Relaxed surfaces of SrIrZn (Cmcm)

Miller indices refer to the conventional cell with roughly a = 4.2 Å, b = 11.2 Å, c = 5.6 Å. A slab's termination, or an adsorbate's site, needn't be the most stable one. Unless it was free, the lattice is the bulk crystal's, which may come from another functional.

A (010) slab (6 Ir, 6 Sr and 6 Zn atoms), relaxed in r2SCAN:
18
Lattice="4.1683 0 0 0 5.6787 0 0 0 30.9388" pbc="T T F"
Sr 0 1.42 7.802
Ir 0 4.259 9.775
Zn 2.084 2.863 10.067
Zn 2.084 5.656 10.067
Ir 0 1.42 10.559
Sr 0 4.259 12.577
Sr 2.084 1.42 13.034
Ir 2.084 4.259 14.978
Zn 0 0 15.469
Zn 0 2.839 15.469
Ir 2.084 1.42 15.961
Sr 2.084 4.259 17.905
Sr 0 1.42 18.362
Ir 0 4.259 20.38
Zn 2.084 0.023 20.872
Zn 2.084 2.816 20.872
Ir 0 1.42 21.164
Sr 0 4.259 23.136

A (112) slab (10 Ir, 10 Sr and 10 Zn atoms), relaxed in r2SCAN:
30
Lattice="5.7578 0 0 2.7401 9.6251 0 0 0 25.5961" pbc="T T F"
Sr 3.856 0.792 7.132
Zn 5.91 3.057 8.209
Sr 7.58 6.569 8.183
Zn 4.55 7.914 8.299
Ir 1.024 0.7 8.507
Ir 4.918 5.388 8.542
Sr 2.758 3.413 9.781
Ir 3.065 8.631 10.444
Zn 5.759 1.585 10.552
Zn 4.245 6.435 10.638
Ir 5.466 4.084 10.708
Sr 5.8 9.599 10.879
Sr 6.98 6.503 12.18
Ir 4.587 2.268 12.659
Zn 0 0 12.798
Zn 4.249 4.813 12.798
Ir 3.911 7.357 12.937
Sr 1.518 3.122 13.416
Sr 2.698 0.026 14.717
Ir 3.032 5.541 14.889
Zn 4.253 3.19 14.958
Zn 2.739 8.04 15.044
Ir 5.433 0.994 15.152
Sr 5.74 6.212 15.815
Ir 3.58 4.237 17.054
Ir 7.474 8.925 17.089
Zn 3.948 1.711 17.297
Sr 0.918 3.056 17.413
Zn 2.588 6.568 17.387
Sr 4.642 8.833 18.464
